Relaxed structures: P63/mmc Ti2AlC(0001) on P42/mnm ZnSb2O6(101)

12 cells of Ti2AlC(0001) on 2 of ZnSb2O6(101), with [1-210] along [010]; the film is strained by +2.0% and −1.6% in the plane and −0.1% along its normal. The learned potential PET-MAD placed the film on the substrate, for up to three pairs of terminations. DFT then relaxed up to 6 Å on each side of the interface, with the rest of the substrate held and the rest of the film rigid, and the same atoms of each slab alone.

The interface (24 Al, 24 C, 120 O, 40 Sb, 48 Ti and 20 Zn atoms), relaxed in r2SCAN+rVV10:
276
Lattice="9.3351 0 0 0 10.4047 0 0 0 48" pbc="T T F"
O 4.125 0.26 7.068
O 8.793 0.26 7.068
O 1.108 3.724 7.228
O 5.776 3.724 7.228
Zn 0.16 2.076 7.472
Zn 4.827 2.076 7.472
O 3.808 7.934 8.419
O 8.476 7.934 8.419
O 3.279 2.698 8.637
O 7.947 2.698 8.637
Sb 4.586 9.723 8.642
Sb 9.254 9.723 8.642
Sb 2.13 4.41 8.679
Sb 6.797 4.41 8.679
O 1.391 6.194 8.684
O 6.059 6.194 8.684
O 1.143 0.91 8.816
O 5.811 0.91 8.816
O 3.724 5.131 9.662
O 8.392 5.131 9.662
Sb 4.66 6.895 9.891
Sb 9.328 6.895 9.891
O 0.959 8.677 10.008
O 5.626 8.677 10.008
O 3.366 10.377 10
O 8.034 10.377 10
Sb 2.384 1.681 10.1
Sb 7.052 1.681 10.1
O 1.4 3.418 10.203
O 6.067 3.418 10.203
O 3.275 7.452 11.262
O 7.943 7.452 11.262
O 3.745 2.321 11.352
O 8.413 2.321 11.352
Zn 4.654 4.18 11.431
Zn 9.322 4.18 11.431
Zn 2.319 9.288 11.406
Zn 6.987 9.288 11.406
O 0.921 5.992 11.452
O 5.588 5.992 11.452
O 1.42 0.755 11.556
O 6.088 0.755 11.556
O 3.21 4.779 12.687
O 7.878 4.779 12.687
O 3.774 9.972 12.711
O 8.441 9.972 12.711
Sb 0 1.361 12.794
Sb 4.668 1.361 12.794
Sb 2.334 6.563 12.794
Sb 7.001 6.563 12.794
O 0.93 3.102 12.961
O 5.598 3.102 12.961
O 1.404 8.304 12.961
O 6.071 8.304 12.961
O 3.264 2.036 14.026
O 7.931 2.036 14.026
O 3.737 7.238 14.026
O 8.405 7.238 14.026
Sb 2.334 3.777 14.193
Sb 7.001 3.777 14.193
Sb 0 8.979 14.193
Sb 4.668 8.979 14.193
O 0.885 0.365 14.284
O 5.552 0.365 14.284
O 1.449 5.567 14.284
O 6.117 5.567 14.284
O 3.737 4.361 15.47
O 8.405 4.361 15.47
O 3.264 9.564 15.47
O 7.931 9.564 15.47
Zn 2.334 1.015 15.579
Zn 7.001 1.015 15.579
Zn 0 6.217 15.579
Zn 4.668 6.217 15.579
O 1.404 2.87 15.688
O 6.071 2.87 15.688
O 0.93 8.073 15.688
O 5.598 8.073 15.688
O 3.783 1.665 16.874
O 8.45 1.665 16.874
O 3.218 6.867 16.874
O 7.886 6.867 16.874
Sb 0 3.455 16.965
Sb 4.668 3.455 16.965
Sb 2.334 8.657 16.965
Sb 7.001 8.657 16.965
O 0.93 5.196 17.132
O 5.598 5.196 17.132
O 1.404 10.398 17.132
O 6.071 10.398 17.132
O 3.264 4.13 18.197
O 7.931 4.13 18.197
O 3.737 9.332 18.197
O 8.405 9.332 18.197
Sb 0 0.668 18.364
Sb 4.668 0.668 18.364
Sb 2.334 5.871 18.364
Sb 7.001 5.871 18.364
O 0.885 2.458 18.455
O 5.552 2.458 18.455
O 1.449 7.661 18.455
O 6.117 7.661 18.455
O 3.264 1.253 19.641
O 7.931 1.253 19.641
O 3.737 6.455 19.641
O 8.405 6.455 19.641
Zn 2.334 3.109 19.751
Zn 7.001 3.109 19.751
Zn 0 8.311 19.751
Zn 4.668 8.311 19.751
O 1.404 4.964 19.86
O 6.071 4.964 19.86
O 0.93 10.166 19.86
O 5.598 10.166 19.86
O 3.783 3.759 21.046
O 8.45 3.759 21.046
O 3.218 8.961 21.046
O 7.886 8.961 21.046
Sb 2.334 0.346 21.137
Sb 7.001 0.346 21.137
Sb 0 5.549 21.137
Sb 4.668 5.549 21.137
O 1.404 2.087 21.304
O 6.071 2.087 21.304
O 0.93 7.29 21.304
O 5.598 7.29 21.304
O 3.737 1.021 22.369
O 8.405 1.021 22.369
O 3.264 6.224 22.369
O 7.931 6.224 22.369
Sb 4.68 2.756 22.515
Sb 2.32 7.973 22.496
Sb 6.992 7.966 22.538
Sb 0.007 2.763 22.551
O 5.556 4.543 22.643
O 1.443 9.767 22.64
O 6.114 9.764 22.605
O 0.867 4.565 22.655
O 3.767 8.515 23.673
O 3.277 3.337 23.763
O 8.397 8.563 23.82
Zn 9.284 0.032 23.928
O 7.972 3.348 23.941
Zn 2.407 5.192 23.854
Zn 7.04 5.156 23.876
Zn 4.605 10.396 23.867
O 6.074 6.975 24.03
O 1.445 7.084 24.029
O 0.933 1.88 24.074
O 5.575 1.894 24.062
O 8.461 5.943 25.223
Sb 4.617 7.635 25.213
O 5.635 9.284 25.171
O 7.825 0.533 25.304
O 3.21 0.603 25.3
Sb 2.436 2.426 25.301
O 3.723 5.87 25.347
Sb 0.066 7.684 25.275
Sb 6.96 2.404 25.41
O 1.655 4.239 25.482
O 0.814 9.485 25.56
O 6.168 4.657 25.832
O 3.207 8.465 26.274
O 3.89 3.016 26.486
O 7.997 8.18 26.631
Sb 6.843 9.822 26.641
Sb 0.237 4.749 26.7
Zn 7.117 6.266 26.739
O 0.958 6.702 26.775
Sb 2.182 10.173 26.811
O 1.48 1.687 26.861
Sb 4.53 4.821 26.881
O 5.365 7.058 27.014
Zn 2.683 7.318 27.691
O 7.574 5.354 28.513
O 4.531 0.033 28.571
O 7.797 0.077 28.613
O 6.09 2.607 28.601
O 1.3 4.991 28.581
O 9.076 2.631 28.678
Ti 4.611 1.714 29.614
Ti 7.581 1.787 29.646
Ti 3.019 9.596 29.629
Ti 1.179 1.808 29.663
Ti 6.112 4.243 29.698
Ti 2.788 4.362 29.726
Ti 4.453 6.931 29.716
Ti 5.99 9.644 29.669
Ti 9.025 9.562 29.745
Ti 9.086 4.296 29.773
Ti 1.343 6.824 29.762
Ti 7.577 6.819 29.782
C 2.908 0.872 30.776
C 4.465 3.469 30.806
C 1.363 8.662 30.795
C 4.474 8.667 30.811
C 6.009 0.866 30.891
C 9.134 0.867 30.91
C 1.333 3.447 30.913
C 7.553 3.464 30.949
C 2.906 6.049 30.868
C 6.012 6.067 30.86
C 9.11 6.059 30.94
C 7.57 8.689 30.86
Ti 7.562 0.02 32.049
Ti 2.927 2.575 31.953
Ti 5.986 2.603 32.05
Ti 4.473 5.194 31.991
Ti 2.902 7.819 31.977
Ti 6.017 7.83 31.991
Ti 9.146 7.827 32.011
Ti 1.382 10.392 31.951
Ti 4.44 10.401 32.021
Ti 9.112 2.593 32.081
Ti 1.342 5.192 32.073
Ti 7.545 5.211 32.085
Al 1.345 1.771 34.27
Al 4.457 1.771 34.27
Al 7.568 1.771 34.27
Al 2.901 4.372 34.27
Al 6.012 4.372 34.27
Al 9.124 4.372 34.27
Al 1.345 6.973 34.27
Al 4.457 6.973 34.27
Al 7.568 6.973 34.27
Al 2.901 9.574 34.27
Al 6.012 9.574 34.27
Al 9.124 9.574 34.27
Ti 1.349 0.027 36.518
Ti 4.46 0.027 36.518
Ti 7.572 0.027 36.518
Ti 2.905 2.628 36.518
Ti 6.016 2.628 36.518
Ti 9.128 2.628 36.518
Ti 1.349 5.229 36.518
Ti 4.46 5.229 36.518
Ti 7.572 5.229 36.518
Ti 2.905 7.83 36.518
Ti 6.016 7.83 36.518
Ti 9.128 7.83 36.518
C 2.905 0.891 37.664
C 6.017 0.891 37.664
C 9.128 0.891 37.664
C 1.349 3.492 37.664
C 4.461 3.492 37.664
C 7.572 3.492 37.664
C 2.905 6.094 37.664
C 6.017 6.094 37.664
C 9.128 6.094 37.664
C 1.349 8.695 37.664
C 4.461 8.695 37.664
C 7.572 8.695 37.664
Ti 1.349 1.752 38.822
Ti 4.46 1.752 38.822
Ti 7.572 1.752 38.822
Ti 2.905 4.354 38.822
Ti 6.016 4.354 38.822
Ti 9.128 4.354 38.822
Ti 1.349 6.955 38.822
Ti 4.46 6.955 38.822
Ti 7.572 6.955 38.822
Ti 2.905 9.556 38.822
Ti 6.016 9.556 38.822
Ti 9.128 9.556 38.822
Al 2.91 2.597 41.055
Al 6.022 2.597 41.055
Al 9.133 2.597 41.055
Al 1.354 5.198 41.055
Al 4.466 5.198 41.055
Al 7.577 5.198 41.055
Al 2.91 7.799 41.055
Al 6.022 7.799 41.055
Al 9.133 7.799 41.055
Al 1.354 10.4 41.055
Al 4.466 10.4 41.055
Al 7.577 10.4 41.055

The strained slab of P63/mmc Ti2AlC(0001) alone (24 Al, 24 C and 48 Ti atoms), relaxed in r2SCAN+rVV10:
96
Lattice="9.3351 0 0 0 10.4047 0 0 0 25.6" pbc="T T F"
Ti 1.349 1.677 7.138
Ti 4.46 1.677 7.138
Ti 7.572 1.677 7.138
Ti 2.905 4.279 7.138
Ti 6.016 4.279 7.138
Ti 9.128 4.279 7.138
Ti 1.348 6.88 7.138
Ti 4.461 6.88 7.138
Ti 7.572 6.88 7.138
Ti 2.905 9.481 7.138
Ti 6.016 9.481 7.138
Ti 9.128 9.481 7.138
C 2.905 0.82 8.252
C 6.016 0.82 8.252
C 9.128 0.82 8.251
C 1.349 3.421 8.251
C 4.46 3.421 8.251
C 7.572 3.421 8.251
C 2.905 6.022 8.251
C 6.016 6.022 8.252
C 9.128 6.022 8.252
C 1.349 8.623 8.251
C 4.46 8.623 8.251
C 7.572 8.623 8.251
Ti 2.905 2.559 9.427
Ti 6.016 2.559 9.427
Ti 9.128 2.559 9.427
Ti 1.349 5.16 9.427
Ti 4.46 5.16 9.427
Ti 7.572 5.16 9.427
Ti 2.905 7.762 9.427
Ti 6.016 7.762 9.427
Ti 9.128 7.762 9.427
Ti 1.349 10.363 9.427
Ti 4.46 10.363 9.427
Ti 7.572 10.363 9.427
Al 1.348 1.722 11.685
Al 4.46 1.722 11.685
Al 7.572 1.722 11.685
Al 2.904 4.323 11.685
Al 6.016 4.323 11.685
Al 9.127 4.323 11.685
Al 1.348 6.924 11.685
Al 4.46 6.924 11.685
Al 7.572 6.924 11.685
Al 2.904 9.526 11.685
Al 6.016 9.526 11.685
Al 9.127 9.526 11.685
Ti 2.908 2.579 13.933
Ti 6.019 2.579 13.933
Ti 9.131 2.579 13.933
Ti 1.352 5.181 13.933
Ti 4.464 5.181 13.933
Ti 7.575 5.181 13.933
Ti 2.908 7.782 13.933
Ti 6.019 7.782 13.933
Ti 9.131 7.782 13.933
Ti 1.352 10.383 13.933
Ti 4.464 10.383 13.933
Ti 7.575 10.383 13.933
C 2.908 0.842 15.079
C 6.02 0.842 15.079
C 9.132 0.842 15.079
C 1.352 3.444 15.079
C 4.464 3.444 15.079
C 7.576 3.444 15.079
C 2.908 6.045 15.079
C 6.02 6.045 15.079
C 9.132 6.045 15.079
C 1.352 8.646 15.079
C 4.464 8.646 15.079
C 7.576 8.646 15.079
Ti 1.352 1.704 16.237
Ti 4.464 1.704 16.237
Ti 7.575 1.704 16.237
Ti 2.908 4.305 16.237
Ti 6.02 4.305 16.237
Ti 9.131 4.305 16.237
Ti 1.352 6.906 16.237
Ti 4.464 6.906 16.237
Ti 7.575 6.906 16.237
Ti 2.908 9.507 16.237
Ti 6.02 9.507 16.237
Ti 9.131 9.507 16.237
Al 2.913 2.548 18.47
Al 6.025 2.548 18.47
Al 9.137 2.548 18.47
Al 1.357 5.149 18.47
Al 4.469 5.149 18.47
Al 7.581 5.149 18.47
Al 2.913 7.75 18.47
Al 6.025 7.75 18.47
Al 9.137 7.75 18.47
Al 1.357 10.352 18.47
Al 4.469 10.352 18.47
Al 7.581 10.352 18.47
